Relaxed crystal structures

Rb2W3O9(SeO3) (P63), relaxed in r2SCAN:
{"group": "P6_3", "cell": {"a": 7.248, "c": 12.256}, "sites": [["Rb", "2b", "1/3", "2/3", 0], ["Rb", "2b", "1/3", "2/3", 0.3829], ["W", "6c", 0.1488, 0.3393, 0.7139], ["Se", "2a", 0, 0, 0.4443], ["O", "6c", 0.0882, 0.5489, 0.7592], ["O", "6c", 0.12, 0.2497, 0.2036], ["O", "6c", 0.1204, 0.2473, 0.8846], ["O", "6c", 0.1935, 0.4024, 0.5771]]}

Rb2Mo3O9(SeO3) (P31c), relaxed in r2SCAN:
{"group": "P31c", "cell": {"a": 7.298, "c": 12.096}, "sites": [["Rb", "2b", "1/3", "2/3", 0], ["Rb", "2b", "1/3", "2/3", 0.3845], ["Mo", "6c", 0.1336, 0.3395, 0.718], ["Se", "2a", 0, 0, 0.4483], ["O", "6c", 0.0868, 0.5476, 0.7649], ["O", "6c", 0.8782, 0.7479, 0.7055], ["O", "6c", 0.1262, 0.2457, 0.8885], ["O", "6c", 0.2, 0.4051, 0.5823]]}

Rb2W3O9(TeO3) (P31c), relaxed in r2SCAN:
{"group": "P31c", "cell": {"a": 7.315, "c": 12.216}, "sites": [["Rb", "2b", "1/3", "2/3", 0], ["Rb", "2b", "1/3", "2/3", 0.3826], ["W", "6c", 0.1452, 0.339, 0.7137], ["Te", "2a", 0, 0, 0.455], ["O", "6c", 0.088, 0.5486, 0.7534], ["O", "6c", 0.8793, 0.752, 0.7033], ["O", "6c", 0.1322, 0.2616, 0.8811], ["O", "6c", 0.1941, 0.3932, 0.5744]]}

RbBiNb4O12 (R3), relaxed in r2SCAN:
{"group": "R3", "cell": {"a": 5.619, "c": 27.76}, "sites": [["Rb", "3a", 0, 0, 0.0003], ["Bi", "3a", 0, 0, 0.5194], ["Nb", "3a", 0, 0, 0.1272], ["Nb", "3a", 0, 0, 0.3831], ["Nb", "3a", 0, 0, 0.6363], ["Nb", "3a", 0, 0, 0.8765], ["O", "9b", 0.5057, -0.002, 0.0005], ["O", "9b", 0.4677, -0.0135, 0.2447], ["O", "9b", 0.5492, 0.0006, 0.4995], ["O", "9b", 0.4774, 0.0007, 0.7514]]}

RbTlNb2Mo2O12 (R3m), relaxed in r2SCAN:
{"group": "R3m", "cell": {"a": 5.626, "c": 27.848}, "sites": [["Rb", "3a", 0, 0, 0], ["Tl", "3a", 0, 0, 0.4975], ["Nb", "3a", 0, 0, 0.1187], ["Nb", "3a", 0, 0, 0.6175], ["Mo", "3a", 0, 0, 0.3698], ["Mo", "3a", 0, 0, 0.8708], ["O", "9b", 0.1609, 0.8391, 0.3394], ["O", "9b", 0.1609, 0.8391, 0.8398], ["O", "9b", 0.1666, 0.8334, 0.0868], ["O", "9b", 0.1681, 0.8319, 0.5872]]}

Rb2Mo3O9(SeO3) (R3m), relaxed in r2SCAN:
{"group": "R3m", "cell": {"a": 11.366, "c": 14.796}, "sites": [["Rb", "3a", 0, 0, 0], ["Rb", "9b", 0.16, 0.84, 0.3471], ["Mo", "9b", 0.1577, 0.8423, 0.5831], ["Mo", "9b", 0.159, 0.841, 0.0853], ["Se", "3a", 0, 0, 0.2295], ["Se", "3a", 0, 0, 0.73], ["O", "9b", 0.079, 0.921, 0.1804], ["O", "9b", 0.0792, 0.9208, 0.6805], ["O", "9b", 0.238, 0.762, 0.5391], ["O", "9b", 0.2411, 0.7589, 0.0471], ["O", "18c", 0.0005, 0.2486, 0.5268], ["O", "18c", 0.0028, 0.2519, 0.0271]]}

RbPbNb3WO12 (R3m), relaxed in r2SCAN:
{"group": "R3m", "cell": {"a": 5.618, "c": 27.649}, "sites": [["Rb", "3a", 0, 0, 0], ["Pb", "3a", 0, 0, 0.4926], ["Nb", "3a", 0, 0, 0.1213], ["Nb", "3a", 0, 0, 0.6187], ["Nb", "3a", 0, 0, 0.8711], ["W", "3a", 0, 0, 0.3703], ["O", "9b", 0.162, 0.838, 0.3386], ["O", "9b", 0.1653, 0.8347, 0.5856], ["O", "9b", 0.1671, 0.8329, 0.8356], ["O", "9b", 0.172, 0.828, 0.0874]]}

RbPbNb3MoO12 (R3m), relaxed in r2SCAN:
{"group": "R3m", "cell": {"a": 5.63, "c": 27.729}, "sites": [["Rb", "3a", 0, 0, 0.0004], ["Pb", "3a", 0, 0, 0.4905], ["Nb", "3a", 0, 0, 0.1211], ["Nb", "3a", 0, 0, 0.6176], ["Nb", "3a", 0, 0, 0.8705], ["Mo", "3a", 0, 0, 0.3694], ["O", "9b", 0.1612, 0.8388, 0.339], ["O", "9b", 0.1657, 0.8343, 0.5861], ["O", "9b", 0.167, 0.833, 0.836], ["O", "9b", 0.1713, 0.8287, 0.0878]]}

RbPbNb3MoO12 (Cm), relaxed in r2SCAN:
{"group": "Cm", "cell": {"a": 9.888, "b": 5.574, "c": 9.943, "beta": 111.64}, "sites": [["Rb", "2a", 0.0018, 0, 0.9777], ["Pb", "2a", 0.4986, 0, 0.5063], ["Nb", "2a", 0.1261, 0, 0.3657], ["Nb", "2a", 0.38, 0, 0.1246], ["Mo", "2a", 0.6289, 0, 0.8706], ["Nb", "2a", 0.875, 0, 0.6145], ["O", "2a", 0.0117, 0, 0.4742], ["O", "2a", 0.2582, 0, 0.2218], ["O", "2a", 0.5087, 0, 0.9636], ["O", "2a", 0.7537, 0, 0.716], ["O", "4b", 0.2606, 0.2493, 0.4692], ["O", "4b", 0.5032, 0.2506, 0.2203], ["O", "4b", 0.7471, 0.2444, 0.9624], ["O", "4b", 0.0068, 0.2606, 0.7162]]}

Rb2Mo3O9(TeO3) (P31c), relaxed in r2SCAN:
{"group": "P31c", "cell": {"a": 7.382, "c": 12.033}, "sites": [["Rb", "2b", "1/3", "2/3", 0], ["Rb", "2b", "1/3", "2/3", 0.3852], ["Mo", "6c", 0.1321, 0.3398, 0.7187], ["Te", "2a", 0, 0, 0.46], ["O", "6c", 0.0865, 0.5468, 0.7603], ["O", "6c", 0.8761, 0.7496, 0.7059], ["O", "6c", 0.1368, 0.2595, 0.8859], ["O", "6c", 0.2013, 0.3959, 0.5805]]}

Rb2Mo3O9(TeO3) (R3), relaxed in r2SCAN:
{"group": "R3", "cell": {"a": 7.439, "c": 18.503}, "sites": [["Rb", "3a", 0, 0, 0.782], ["Rb", "3a", 0, 0, 0.5154], ["Mo", "9b", 0.1242, 0.3296, -0.001], ["Te", "3a", 0, 0, 0.156], ["O", "9b", 0.0929, 0.5463, 0.0187], ["O", "9b", 0.875, 0.7389, 0.9971], ["O", "9b", 0.1384, 0.261, 0.1063], ["O", "9b", 0.1786, 0.3475, 0.9063]]}
